Relaxed structures: Ra2ZrSnO6

One point defect at a time was put into Ra2ZrSnO6: Zr vacancy; Ra-on-Zr antisite. The perfect cell has 40 atoms. Its lattice was held, and the atoms relaxed.

Ra2ZrSnO6 (Fm-3m), relaxed in mBEEF (VASP):
{"group": "Fm-3m", "cell": {"a": 8.423}, "sites": [["O", "24e", 0, 0, 0.2507], ["Ra", "8c", 0.25, 0.25, 0.25], ["Sn", "4b", 0, 0, 0.5], ["Zr", "4a", 0, 0, 0]]}

A neutral Zr vacancy in Ra2ZrSnO6 (Fm-3m), 40-atom cell, spin-polarized, relaxed in r2SCAN (our DFT code):
{"group": "Pm-3m", "cell": {"a": 8.419}, "sites": [["O", "6e", 0, 0, 0.2653], ["O", "6f", 0.2512, 0.5, 0.5], ["O", "12h", 0, 0.2511, 0.5], ["Ra", "8g", 0.2403, 0.2403, 0.2403], ["Sn", "1b", 0.5, 0.5, 0.5], ["Sn", "3d", 0, 0, 0.5], ["Zr", "3c", 0, 0.5, 0.5]]}

A neutral Zr vacancy in Ra2ZrSnO6 (Fm-3m), 40-atom cell, spin-polarized, relaxed in PBEsol (our DFT code):
{"group": "Pm-3m", "cell": {"a": 8.38}, "sites": [["O", "6e", 0, 0, 0.263], ["O", "6f", 0.2503, 0.5, 0.5], ["O", "12h", 0, 0.2516, 0.5], ["Ra", "8g", 0.2399, 0.2399, 0.2399], ["Sn", "1b", 0.5, 0.5, 0.5], ["Sn", "3d", 0, 0, 0.5], ["Zr", "3c", 0, 0.5, 0.5]]}

A neutral Zr vacancy in Ra2ZrSnO6 (Fm-3m), 40-atom cell, spin-polarized, relaxed in mBEEF (VASP):
{"group": "Pm-3m", "cell": {"a": 8.423}, "sites": [["O", "6e", 0, 0, 0.2646], ["O", "6f", 0.2507, 0.5, 0.5], ["O", "12h", 0, 0.2514, 0.5], ["Ra", "8g", 0.2395, 0.2395, 0.2395], ["Sn", "1b", 0.5, 0.5, 0.5], ["Sn", "3d", 0, 0, 0.5], ["Zr", "3c", 0, 0.5, 0.5]]}

A neutral Ra-on-Zr antisite in Ra2ZrSnO6 (Fm-3m), 40-atom cell, spin-polarized, relaxed in r2SCAN (our DFT code):
{"group": "Pm-3m", "cell": {"a": 8.419}, "sites": [["O", "6e", 0, 0, 0.2722], ["O", "6f", 0.2523, 0.5, 0.5], ["O", "12h", 0, 0.2517, 0.5], ["Ra", "1a", 0, 0, 0], ["Ra", "8g", 0.2522, 0.2522, 0.2522], ["Sn", "1b", 0.5, 0.5, 0.5], ["Sn", "3d", 0, 0, 0.5], ["Zr", "3c", 0, 0.5, 0.5]]}

A neutral Ra-on-Zr antisite in Ra2ZrSnO6 (Fm-3m), 40-atom cell, spin-polarized, relaxed in PBEsol (our DFT code) (doubtful):
{"group": "Pm-3m", "cell": {"a": 8.38}, "sites": [["O", "6e", 0, 0, 0.2711], ["O", "6f", 0.2514, 0.5, 0.5], ["O", "12h", 0, 0.252, 0.5], ["Ra", "1a", 0, 0, 0], ["Ra", "8g", 0.2522, 0.2522, 0.2522], ["Sn", "1b", 0.5, 0.5, 0.5], ["Sn", "3d", 0, 0, 0.5], ["Zr", "3c", 0, 0.5, 0.5]]}

A neutral Ra-on-Zr antisite in Ra2ZrSnO6 (Fm-3m), 40-atom cell, spin-polarized, relaxed in mBEEF (VASP):
{"group": "Pm-3m", "cell": {"a": 8.423}, "sites": [["O", "6e", 0, 0, 0.2704], ["O", "6f", 0.2519, 0.5, 0.5], ["O", "12h", 0, 0.2519, 0.5], ["Ra", "1a", 0, 0, 0], ["Ra", "8g", 0.2523, 0.2523, 0.2523], ["Sn", "1b", 0.5, 0.5, 0.5], ["Sn", "3d", 0, 0, 0.5], ["Zr", "3c", 0, 0.5, 0.5]]}
